Relaxed structures: P63/mmc PtSb(10-11) on Pnnm CaCl2(100)

2 cells of PtSb(10-11) on 2 of CaCl2(100), with [1-210] along [001]; the film is strained by −0.4% and −1.8% in the plane and +1.9% along its normal. The learned potential PET-MAD placed the film on the substrate, for up to three pairs of terminations. DFT then relaxed up to 6 Å on each side of the interface, with the rest of the substrate held and the rest of the film rigid, and the same atoms of each slab alone.

The interface (12 Ca, 24 Cl, 16 Pt and 16 Sb atoms), relaxed in r2SCAN+rVV10:
68
Lattice="4.1424 0 0 0 12.9426 0 0 0 44.8" pbc="T T F"
Cl 4.139 2.683 7.093
Cl 4.139 9.155 7.093
Ca 2.068 3.172 8.664
Ca 2.068 9.644 8.664
Cl 2.07 0.932 10.217
Cl 4.141 4.245 10.179
Cl 2.07 7.404 10.217
Cl 4.141 10.716 10.179
Ca 4.14 6.452 11.76
Ca 4.14 12.923 11.76
Cl 2.071 5.391 13.186
Cl 2.071 11.862 13.186
Cl 0 2.155 13.441
Cl 0 8.626 13.441
Ca 2.071 3.236 14.865
Ca 2.071 9.707 14.865
Cl 0 4.316 16.288
Cl 0 10.787 16.288
Cl 2.071 1.081 16.543
Cl 2.071 7.552 16.543
Ca 0 0 17.966
Ca 0 6.471 17.966
Cl 2.071 5.391 19.389
Cl 2.071 11.862 19.389
Cl 0 2.155 19.645
Cl 0 8.626 19.645
Ca 2.08 3.235 21.073
Ca 2.062 9.707 21.073
Cl 0.021 4.59 22.193
Cl 4.121 11.061 22.193
Cl 1.999 1.405 23.169
Cl 2.141 7.877 23.169
Ca 0.087 6.371 24.228
Ca 4.053 12.842 24.228
Cl 2.15 4.759 25.016
Cl 1.99 11.23 25.017
Pt 3.007 6.034 27.02
Pt 1.132 12.505 27.02
Sb 0.959 1.907 27.988
Sb 3.18 8.379 27.988
Pt 3.004 3.626 28.444
Pt 1.135 10.098 28.444
Sb 0.905 5.394 28.522
Sb 3.234 11.865 28.522
Pt 3.11 1.292 29.866
Pt 1.032 7.763 29.866
Sb 3.09 3.697 31.142
Sb 1.051 10.168 31.142
Pt 0.99 5.466 31.374
Pt 3.15 11.937 31.374
Sb 1.048 0.782 31.604
Sb 3.093 7.253 31.604
Pt 1.036 3.205 32.892
Pt 3.107 9.677 32.892
Sb 1.032 5.594 34.209
Sb 3.104 12.065 34.209
Pt 1.035 0.913 34.463
Pt 3.107 7.384 34.463
Sb 3.106 2.681 34.636
Sb 1.034 9.152 34.636
Pt 3.099 5.067 35.969
Pt 1.028 11.538 35.969
Sb 1.028 0.984 37.277
Pt 3.099 2.616 37.255
Sb 3.099 7.455 37.277
Pt 1.028 9.088 37.255
Sb 1.029 4.383 37.718
Sb 3.1 10.854 37.718

The strained slab of P63/mmc PtSb(10-11) alone (16 Pt and 16 Sb atoms), relaxed in r2SCAN+rVV10:
32
Lattice="4.1424 0 0 0 12.9426 0 0 0 24" pbc="T T F"
Pt 3.111 6.007 6.694
Pt 1.038 12.479 6.694
Sb 1.04 1.928 7.509
Sb 3.11 8.399 7.509
Pt 3.113 3.578 7.982
Sb 1.04 5.352 8.039
Pt 1.04 10.049 7.982
Sb 3.109 11.823 8.039
Pt 3.104 1.252 9.409
Pt 1.034 7.723 9.409
Sb 3.107 3.638 10.687
Sb 1.035 10.11 10.687
Pt 1.035 5.404 10.886
Pt 3.106 11.876 10.886
Sb 1.034 0.722 11.134
Sb 3.106 7.193 11.134
Pt 1.035 3.146 12.427
Pt 3.106 9.618 12.427
Sb 1.032 5.535 13.744
Sb 3.103 12.006 13.744
Pt 1.035 0.854 13.998
Pt 3.106 7.325 13.998
Sb 3.105 2.622 14.17
Sb 1.034 9.094 14.17
Pt 3.099 5.008 15.504
Pt 1.027 11.479 15.504
Sb 1.027 0.925 16.811
Pt 3.099 2.558 16.79
Sb 3.098 7.397 16.811
Pt 1.028 9.029 16.79
Sb 1.029 4.324 17.253
Sb 3.1 10.795 17.253

The interface (12 Ca, 24 Cl, 16 Pt and 16 Sb atoms), relaxed in r2SCAN+rVV10:
68
Lattice="4.1424 0 0 0 12.9426 0 0 0 44.8" pbc="T T F"
Cl 4.139 2.683 7.121
Cl 4.139 9.155 7.121
Ca 2.068 3.172 8.692
Ca 2.068 9.644 8.692
Cl 2.07 0.932 10.246
Cl 4.141 4.245 10.207
Cl 2.07 7.404 10.246
Cl 4.141 10.716 10.207
Ca 4.14 6.452 11.789
Ca 4.14 12.923 11.789
Cl 2.071 5.391 13.214
Cl 2.071 11.862 13.214
Cl 0 2.155 13.47
Cl 0 8.626 13.47
Ca 2.071 3.236 14.893
Ca 2.071 9.707 14.893
Cl 0 4.316 16.316
Cl 0 10.787 16.316
Cl 2.071 1.081 16.572
Cl 2.071 7.552 16.572
Ca 0 0 17.995
Ca 0 6.471 17.995
Cl 2.071 5.391 19.418
Cl 2.071 11.862 19.418
Cl 0 2.155 19.674
Cl 0 8.626 19.674
Ca 2.11 3.253 21.105
Ca 2.03 9.725 21.105
Cl 0.091 4.676 22.163
Cl 4.048 11.148 22.162
Cl 1.714 1.418 23.184
Cl 2.419 7.889 23.184
Ca 0.411 6.389 24.27
Ca 3.721 12.859 24.269
Cl 2.496 4.756 24.958
Cl 1.637 11.228 24.96
Sb 1.059 2.352 27.083
Sb 3.061 8.823 27.083
Pt 3.178 0.643 27.576
Pt 0.943 7.114 27.576
Sb 3.021 5.528 27.739
Sb 1.099 11.999 27.74
Pt 3.08 3.119 28.848
Pt 1.038 9.59 28.849
Sb 3.102 0.741 30.299
Sb 1.016 7.212 30.299
Pt 3.095 5.401 30.51
Pt 1.023 11.873 30.511
Sb 1.019 3.609 30.632
Sb 3.099 10.08 30.632
Pt 1.026 1.247 32.023
Pt 3.091 7.718 32.023
Sb 3.093 5.283 33.316
Sb 1.022 11.754 33.316
Pt 1.026 3.512 33.559
Pt 3.097 9.984 33.559
Sb 3.095 1.72 33.792
Sb 1.024 8.191 33.792
Pt 1.014 5.806 35.102
Pt 3.085 12.277 35.102
Sb 1.028 3.38 36.344
Sb 3.099 9.851 36.344
Pt 3.105 1.631 36.55
Pt 1.034 8.102 36.55
Sb 1.032 0.016 37.02
Sb 3.103 6.487 37.02
Pt 3.094 4.075 37.722
Pt 1.022 10.546 37.722

The strained slab of P63/mmc PtSb(10-11) alone (16 Pt and 16 Sb atoms), relaxed in r2SCAN+rVV10:
32
Lattice="4.1424 0 0 0 12.9426 0 0 0 24" pbc="T T F"
Sb 1.018 2.37 6.778
Sb 3.089 8.841 6.778
Sb 3.088 5.472 7.122
Sb 1.017 11.943 7.121
Pt 3.089 0.634 7.282
Pt 1.018 7.106 7.282
Pt 3.089 3.119 8.502
Pt 1.018 9.59 8.502
Sb 3.09 0.766 9.891
Sb 1.019 7.237 9.891
Pt 3.09 5.481 9.953
Pt 1.019 11.953 9.952
Sb 1.018 3.689 10.227
Sb 3.09 10.161 10.227
Pt 1.02 1.247 11.595
Pt 3.091 7.718 11.595
Sb 3.09 5.306 12.849
Sb 1.019 11.777 12.849
Pt 1.023 3.535 13.092
Pt 3.095 10.006 13.092
Sb 3.093 1.742 13.326
Sb 1.022 8.214 13.326
Pt 1.011 5.828 14.635
Pt 3.083 12.3 14.635
Sb 1.025 3.402 15.877
Sb 3.096 9.873 15.877
Pt 3.102 1.654 16.083
Pt 1.031 8.125 16.083
Sb 1.029 0.038 16.554
Sb 3.1 6.51 16.554
Pt 3.091 4.098 17.256
Pt 1.02 10.569 17.256
